Relaxed surfaces of TiW3 (Fm-3m)

Miller indices refer to the conventional cell with roughly a = 6.4 Å. A slab's termination, or an adsorbate's site, needn't be the most stable one. Unless it was free, the lattice is the bulk crystal's, which may come from another functional.

A (110) slab (7 Ti and 21 W atoms), relaxed in r2SCAN:
28
Lattice="4.4686 0 0 0 6.3196 0 0 0 28.1459" pbc="T T F"
Ti 0 0 7.323
W 2.234 1.611 7.423
W 2.234 4.709 7.423
W 0 3.16 7.51
W 2.234 0 9.59
W 0 1.572 9.598
Ti 2.234 3.16 9.623
W 0 4.747 9.598
Ti 0 0 11.834
W 2.234 1.578 11.837
W 2.234 4.742 11.837
W 0 3.16 11.852
W 2.234 0 14.073
W 0 1.58 14.073
Ti 2.234 3.16 14.073
W 0 4.74 14.073
Ti 0 0 16.312
W 2.234 1.578 16.308
W 0 3.16 16.294
W 2.234 4.742 16.308
W 0 1.572 18.548
Ti 2.234 3.16 18.523
W 0 4.747 18.548
W 2.234 0 18.556
W 0 3.16 20.636
W 2.234 1.611 20.723
W 2.234 4.709 20.723
Ti 0 0 20.823

A (111) slab (4 Ti and 12 W atoms), relaxed in r2SCAN with the first 6 atoms held:
16
Lattice="4.4686 0 0 -2.2343 3.87 0 0 0 28.4223" pbc="T T F"
W 2.234 1.29 11.931
W 0 0 12.843
W 0 2.58 13.755
Ti 2.234 1.29 14.667
W 0 0 15.579
W 0 2.58 16.492
Ti 0 0 7.506
W 0 2.58 8.403
W 2.234 1.29 9.188
W 0 0 10.106
Ti 0 2.58 11.011
W 2.234 1.29 17.419
Ti 0 0 18.295
W 0 2.58 19.37
W 2.234 1.29 20.034
W 0 0 20.776

A (331) slab (16 Ti and 48 W atoms), relaxed in r2SCAN:
64
Lattice="4.4686 0 0 0 19.4783 0 0 0 26.3385" pbc="T T F"
Ti 0 19.412 7.53
W 2.234 17.807 7.894
W 0 8.063 8.034
W 2.234 6.542 8.245
W 0 16.379 8.274
W 0 5.118 8.494
W 2.234 14.838 8.526
Ti 2.234 3.517 8.716
Ti 0 13.298 8.771
W 0 2.061 9.2
W 2.234 11.778 9.211
W 2.234 0.513 9.517
W 0 10.296 9.608
W 2.234 8.732 9.773
W 0 18.452 9.93
Ti 0 7.173 10.317
Ti 2.234 16.916 10.313
W 2.234 5.623 10.617
W 0 15.351 10.654
W 0 4.082 10.968
W 2.234 13.819 10.996
W 2.234 2.559 11.325
W 0 12.297 11.344
Ti 0 1.017 11.708
Ti 2.234 10.752 11.715
W 0 9.233 12.078
W 2.234 18.969 12.091
W 2.234 7.694 12.449
W 0 17.425 12.473
W 0 6.147 12.813
W 2.234 15.88 12.838
Ti 2.234 4.606 13.154
Ti 0 14.36 13.184
W 0 3.086 13.501
W 2.234 12.819 13.526
W 2.234 1.54 13.865
W 0 11.272 13.889
W 0 19.475 14.247
W 2.234 9.733 14.261
Ti 0 8.213 14.623
Ti 2.234 17.949 14.63
W 2.234 6.668 14.994
W 0 16.406 15.013
W 0 5.147 15.343
W 2.234 14.884 15.371
W 2.234 3.615 15.685
W 0 13.343 15.722
Ti 0 2.05 16.026
Ti 2.234 11.792 16.022
W 2.234 0.513 16.408
W 0 10.233 16.566
W 2.234 8.67 16.731
W 0 18.453 16.821
W 0 7.188 17.128
W 2.234 16.905 17.138
Ti 2.234 5.667 17.568
Ti 0 15.448 17.622
W 0 4.128 17.813
W 2.234 13.848 17.844
W 2.234 2.587 18.064
W 0 12.424 18.094
W 2.234 10.903 18.304
W 0 1.159 18.444
Ti 2.234 19.032 18.808

A (221) slab (10 Ti and 30 W atoms), relaxed in r2SCAN:
40
Lattice="4.4686 0 0 0 13.4059 0 0 0 25.2727" pbc="T T F"
W 2.234 4.36 7.691
Ti 2.234 9.69 8.038
W 0 2.871 8.056
W 2.234 1.49 8.47
W 0 8.132 8.575
Ti 0 13.325 8.847
W 2.234 6.748 9.045
W 0 5.186 9.339
W 2.234 11.937 9.511
W 0 10.438 9.987
Ti 2.234 3.713 10.055
W 0 2.209 10.517
W 2.234 8.957 10.536
W 2.234 0.72 11.04
Ti 0 7.454 11.061
W 2.234 5.962 11.582
W 0 12.661 11.571
W 0 4.466 12.109
Ti 2.234 11.185 12.115
W 2.234 2.963 12.638
W 0 9.698 12.635
Ti 0 1.476 13.158
W 2.234 8.196 13.164
W 2.234 0 13.701
W 0 6.699 13.69
Ti 2.234 5.207 14.212
W 0 11.941 14.233
W 0 3.705 14.737
W 2.234 10.452 14.755
Ti 0 8.948 15.218
W 2.234 2.224 15.286
W 0 0.724 15.762
W 2.234 7.475 15.933
W 0 5.913 16.228
Ti 2.234 12.742 16.425
W 2.234 4.53 16.698
W 0 11.172 16.803
Ti 0 2.971 17.234
W 2.234 9.79 17.216
W 0 8.302 17.582

A (210) slab (16 Ti and 48 W atoms), relaxed in r2SCAN:
64
Lattice="6.3196 0 0 0 14.1311 0 0 0 26.0449" pbc="T T F"
W 1.749 2.211 7.651
W 4.571 2.211 7.651
Ti 0 0.02 8.048
Ti 3.16 7.057 8.12
W 3.16 0.032 8.249
W 0 6.872 8.275
W 1.595 4.917 8.75
W 4.724 4.917 8.75
W 1.597 12.052 8.785
W 4.722 12.052 8.785
Ti 0 9.956 9.337
W 3.16 9.978 9.532
W 0 2.823 9.557
Ti 3.16 2.84 9.598
W 1.585 7.774 10.123
W 4.735 7.774 10.123
W 1.574 0.689 10.218
W 4.746 0.689 10.218
Ti 0 5.662 10.917
W 3.16 5.677 10.897
W 0 12.696 10.903
Ti 3.16 12.702 10.941
W 1.574 3.548 11.637
W 4.746 3.548 11.637
W 1.577 10.601 11.575
W 4.742 10.601 11.575
Ti 0 1.402 12.33
W 3.16 1.401 12.344
W 0 8.496 12.285
Ti 3.16 8.497 12.307
W 1.584 6.381 13.004
W 4.736 6.381 13.004
W 1.576 13.403 13.041
W 4.744 13.403 13.041
W 0 4.252 13.701
Ti 3.16 4.251 13.715
Ti 0 11.287 13.738
W 3.16 11.287 13.76
W 1.586 2.104 14.408
W 4.734 2.104 14.408
W 1.582 9.183 14.47
W 4.737 9.183 14.47
Ti 0 7.082 15.104
W 3.16 7.087 15.142
W 0 14.106 15.148
Ti 3.16 14.121 15.128
W 1.586 4.964 15.827
W 4.733 4.964 15.827
W 1.575 12.009 15.922
W 4.744 12.009 15.922
Ti 0 2.812 16.447
W 3.16 2.829 16.488
W 0 9.806 16.513
Ti 3.16 9.828 16.708
W 1.565 0.735 17.295
W 4.755 0.735 17.295
W 1.563 7.732 17.259
W 4.757 7.732 17.259
W 0 5.621 17.796
W 3.16 12.911 17.769
Ti 0 12.726 17.925
Ti 3.16 5.633 17.997
W 1.411 3.441 18.394
W 4.908 3.441 18.394

A (211) slab (8 Ti and 24 W atoms), relaxed in r2SCAN:
32
Lattice="4.4686 0 0 0 10.9459 0 0 0 23.7699" pbc="T T F"
Ti 0 7.514 7.35
W 0 1.963 7.595
W 0 4.731 7.557
W 0 10.156 7.563
W 2.234 0.9 8.63
Ti 2.234 3.655 8.609
W 2.234 6.368 8.583
W 2.234 9.112 8.693
W 0 2.751 9.942
W 0 8.207 9.93
W 0 5.497 9.953
Ti 0 10.934 9.955
W 2.234 1.831 11.247
W 2.234 4.565 11.231
Ti 2.234 7.289 11.235
W 2.234 10.023 11.246
W 0 0.922 12.524
Ti 0 3.657 12.535
W 0 6.381 12.539
W 0 9.115 12.523
Ti 2.234 0.012 13.815
W 2.234 2.739 13.84
W 2.234 5.449 13.817
W 2.234 8.194 13.828
W 0 1.834 15.076
W 0 10.046 15.14
W 0 4.578 15.187
Ti 0 7.29 15.161
W 2.234 0.79 16.206
W 2.234 6.214 16.213
W 2.234 8.983 16.175
Ti 2.234 3.432 16.42
